Relaxed structures: R-3m PtCoO2(01-12) on P63/mmc Ti(10-10)

4 cells of PtCoO2(01-12) on 5 of Ti(10-10), with [2-1-10] along [1-21-3]; the film is strained by +1.3% and −3.3% in the plane and +0.9% along its normal. The learned potential PET-MAD placed the film on the substrate, for up to three pairs of terminations. DFT then relaxed up to 6 Å on each side of the interface, with the rest of the substrate held and the rest of the film rigid, and the same atoms of each slab alone.

The interface (20 Co, 40 O, 20 Pt and 50 Ti atoms), relaxed in r2SCAN+rVV10:
130
Lattice="2.93 4.6375 0 -11.72 4.6375 0 0 0 35.84" pbc="T T F"
Ti -5.872 3.482 6.751
Ti -2.942 3.482 6.751
Ti -0.012 3.482 6.751
Ti -8.802 8.119 6.751
Ti -5.872 8.119 6.751
Ti -1.475 1.16 7.551
Ti -10.265 5.798 7.551
Ti -7.335 5.798 7.551
Ti -4.405 5.798 7.551
Ti -1.475 5.798 7.551
Ti -7.331 3.482 9.139
Ti -4.401 3.482 9.139
Ti -1.471 3.482 9.139
Ti 1.459 3.482 9.139
Ti -7.331 8.119 9.139
Ti -2.934 1.164 9.956
Ti -0.004 1.164 9.956
Ti -8.794 5.801 9.956
Ti -5.864 5.801 9.956
Ti -2.934 5.801 9.956
Ti -8.79 3.478 11.645
Ti -5.86 3.478 11.645
Ti -2.93 3.478 11.645
Ti 0 3.478 11.645
Ti -8.79 8.116 11.645
Ti -1.465 1.159 12.491
Ti -10.255 5.797 12.491
Ti -7.325 5.797 12.491
Ti -4.395 5.797 12.491
Ti -1.465 5.797 12.491
Ti -4.442 3.4 14.156
Ti -1.348 3.577 14.232
Ti 1.502 3.537 14.322
Ti -7.322 8.088 14.283
Ti -7.396 3.455 14.397
Ti -2.748 1.33 14.797
Ti -3.088 5.757 14.818
Ti 0.078 1.201 14.936
Ti -5.886 5.696 14.89
Ti -8.799 5.794 14.952
Ti -2.846 3.332 16.674
Ti -5.555 3.256 16.778
Ti -1.408 5.554 16.778
Ti -0.044 3.128 16.878
Ti -6.084 7.591 16.853
Ti -8.954 7.691 16.928
Ti -1.513 0.789 17.092
Ti -7.372 5.122 17.14
Ti -4.179 5.587 17.193
Ti -10.441 5.366 17.448
O -1.933 2.771 18.391
O -0.439 5.051 18.43
O -8.492 4.064 18.504
O -6.961 6.392 18.593
Co -3.696 2.271 19.008
Co -2.226 4.576 19.025
Pt -6.919 2.869 19.109
Co -8.711 5.88 19.143
Co -7.278 8.153 19.128
Pt -0.355 1.738 19.243
Pt 1.169 3.982 19.215
Pt -5.465 5.18 19.293
O -3.871 4.015 19.711
O -10.418 5.295 19.691
O -2.414 6.346 19.67
O -8.937 7.597 19.763
O -3.167 1.971 21.003
O -1.701 4.294 21.011
O -8.272 5.483 21.097
O -6.802 7.814 21.081
Co -3.409 3.758 21.545
Co -1.951 6.083 21.536
Pt -1.605 0.897 21.606
Pt -0.138 3.224 21.615
Pt -6.718 4.363 21.635
Co -9.985 4.961 21.589
Pt -5.24 6.694 21.609
Co -8.519 7.28 21.596
O -5.129 3.239 22.109
O -3.663 5.561 22.107
O -10.252 6.757 22.123
O -8.788 9.074 22.122
O -2.991 3.516 23.394
O -9.583 4.68 23.405
O -1.526 5.835 23.387
O -8.117 6.999 23.414
Pt -1.413 2.414 23.945
Co -4.709 2.993 23.945
Pt -8.005 3.574 23.945
Pt 0.052 4.733 23.945
Co -3.244 5.312 23.945
Pt -6.54 5.892 23.945
Co -9.836 6.471 23.945
Co -8.371 8.79 23.945
O 0.17 1.305 24.483
O 1.635 3.624 24.483
O -4.958 4.783 24.483
O -3.493 7.102 24.483
O -4.284 2.726 25.76
O -2.819 5.045 25.76
O -9.412 6.204 25.76
O -7.947 8.523 25.76
Co 0.6 1.032 26.315
Pt -2.701 1.614 26.267
Co 2.065 3.351 26.315
Pt -1.236 3.933 26.267
Co -4.527 4.51 26.315
Pt -7.829 5.092 26.267
Co -3.062 6.829 26.315
Pt -6.364 7.411 26.267
O -1.115 0.503 26.831
O 0.35 2.822 26.831
O -6.243 3.981 26.831
O -4.778 6.3 26.831
O -4.118 4.25 28.165
O -10.71 5.41 28.165
O -2.653 6.569 28.165
O -9.245 7.729 28.165
Co 0.688 2.611 28.638
Pt -2.508 3.118 28.598
Co -5.904 3.77 28.638
Pt -9.101 4.278 28.598
Co 2.153 4.929 28.638
Pt -1.043 5.437 28.598
Co -4.439 6.089 28.638
Pt -7.636 6.596 28.598
O -0.966 2.042 29.163
O -7.558 3.201 29.163
O 0.499 4.36 29.163
O -6.093 5.52 29.163

The strained slab of R-3m PtCoO2(01-12) alone (20 Co, 40 O and 20 Pt atoms), relaxed in r2SCAN+rVV10:
80
Lattice="2.93 4.6375 0 -11.72 4.6375 0 0 0 24" pbc="T T F"
O -1.825 2.746 6.768
O -8.417 3.906 6.768
O -0.36 5.065 6.768
O -6.952 6.224 6.768
Pt -0.275 1.673 7.329
Co -3.474 2.175 7.295
Pt -6.868 2.833 7.329
Pt 1.19 3.992 7.329
Co -2.009 4.493 7.295
Pt -5.403 5.152 7.329
Co -8.601 5.653 7.295
Co -7.136 7.971 7.295
O -3.791 4.013 7.779
O -10.384 5.172 7.779
O -2.326 6.332 7.779
O -8.919 7.491 7.779
O -3.137 1.967 9.112
O -1.672 4.286 9.112
O -8.265 5.446 9.112
O -6.8 7.764 9.112
Co -3.394 3.763 9.617
Co -9.986 4.923 9.617
Co -1.929 6.082 9.617
Co -8.521 7.242 9.617
Pt -1.562 0.866 9.656
Pt -0.097 3.185 9.656
Pt -6.689 4.345 9.656
Pt -5.224 6.663 9.656
O -5.111 3.239 10.172
O -3.646 5.558 10.172
O -10.238 6.717 10.172
O -8.773 9.036 10.172
O -2.971 3.499 11.463
O -9.563 4.658 11.463
O -1.506 5.818 11.463
O -8.098 6.977 11.463
Pt -1.392 2.394 12
Co -4.688 2.973 12.001
Pt -7.985 3.553 12
Pt 0.073 4.713 12
Co -3.223 5.292 12.001
Pt -6.52 5.872 12
Co -9.815 6.451 12.001
Co -8.35 8.77 12.001
O 0.191 1.285 12.538
O 1.656 3.603 12.538
O -4.937 4.763 12.538
O -3.472 7.082 12.538
O -4.263 2.706 13.815
O -2.799 5.024 13.815
O -9.391 6.184 13.815
O -7.926 8.502 13.815
Pt -2.68 1.594 14.323
Pt -1.215 3.912 14.323
Pt -7.808 5.072 14.323
Pt -6.343 7.39 14.323
Co 0.621 1.012 14.371
Co 2.086 3.33 14.371
Co -4.507 4.49 14.371
Co -3.042 6.809 14.371
O -1.094 0.483 14.886
O 0.371 2.801 14.886
O -6.222 3.961 14.886
O -4.757 6.279 14.886
O -4.097 4.23 16.22
O -10.69 5.389 16.22
O -2.632 6.549 16.22
O -9.225 7.708 16.22
Co 0.709 2.59 16.693
Pt -2.488 3.098 16.653
Co -5.883 3.75 16.693
Pt -9.08 4.257 16.653
Co 2.174 4.909 16.693
Pt -1.022 5.417 16.653
Co -4.418 6.068 16.693
Pt -7.615 6.576 16.653
O -0.945 2.021 17.219
O -7.537 3.181 17.219
O 0.52 4.34 17.219
O -6.072 5.499 17.219
